Tetragonal Sc4AgAl3 from first principles

The starting structure is a guess, made by putting other elements into another crystal's structure, and relaxing or resizing it with learned potentials.

Structure relaxed by r2SCAN in our DFT code. Relaxed separately: the hybrid HSE06 (our DFT code), PBEsol (our DFT code) and the machine-learned potential PET-OMat-S.

Computing times, on virtual CPUs of a shared Intel Xeon server
Method | k-points | One run
r2SCAN (our DFT code) | 8×8×8 | 81 s on 1 CPU
PBEsol (our DFT code) | 8×8×8 | 68 s on 1 CPU
r2SCAN+D3(BJ)-ATM (our DFT code) | 8×8×8 | 46 s on 1 CPU
r2SCAN-L (VASP) | 8×8×8 | not given
HISS (our DFT code) | 7×7×7 | 52 s on 6 CPUs
HSE06 (our DFT code) | 7×7×7 | 63 s on 6 CPUs
PET-OMat-S | n/a | under 1 s on 1 CPU
One run is the wall time to compute the 8-atom cell from scratch, at fixed geometry with those k-points, plus any analysis of its bands, orbitals and charges, which differs between methods.

HSE06 tends to make a metal's bands too wide and its moments too large, so a GGA is often nearer to measurement. The density of states is a broadened average over interpolated bands, and can be 20% or more from the value at the Fermi level itself.

The crystal is tetragonal (I4/mmm). Its primitive cell in extended XYZ format, in Å:
8
Lattice="0 -4.786 0 -4.786 0 0 2.393 -2.393 -6.8503" pbc="T T T"
Al -2.393 -2.393 0
Al -2.393 -2.393 -3.436
Al 0 -4.786 -3.415
Sc -2.393 -4.786 -5.136
Sc 0 -2.393 -1.714
Sc 0 -2.393 -5.136
Sc -2.393 -4.786 -1.714
Ag 0 0 0

Property | r2SCAN | HSE06 | PBEsol | PET-OMat-S
Formation energy (eV/atom) | −0.440 | −0.452 | −0.421 | −0.406
Volume per atom (Å³) | 19.61 | 19.67 | 19.13 | 19.77
Bulk modulus (GPa) | n/a | 82 | 84 | 76
Density of states at E_F (states/eV per atom) | 0.61 | 0.44 | 0.68 | n/a
Shear modulus (GPa) | n/a | 38 | 37 | 35
Debye temperature from elasticity (K) | n/a | 387 | 378 | 371
Highest phonon at Γ (cm⁻¹) | n/a | 319 | 315 | 302

It has no band gap in r2SCAN, and the states at the Fermi level are mainly Sc d. It has none in HISS or HSE06 either.

At 0 K, PBEsol finds an imaginary vibration in a supercell of 216 atoms, which may only come from too few k-points, though PBEsol in the program Quantum ESPRESSO finds no imaginary vibration at the zone centre.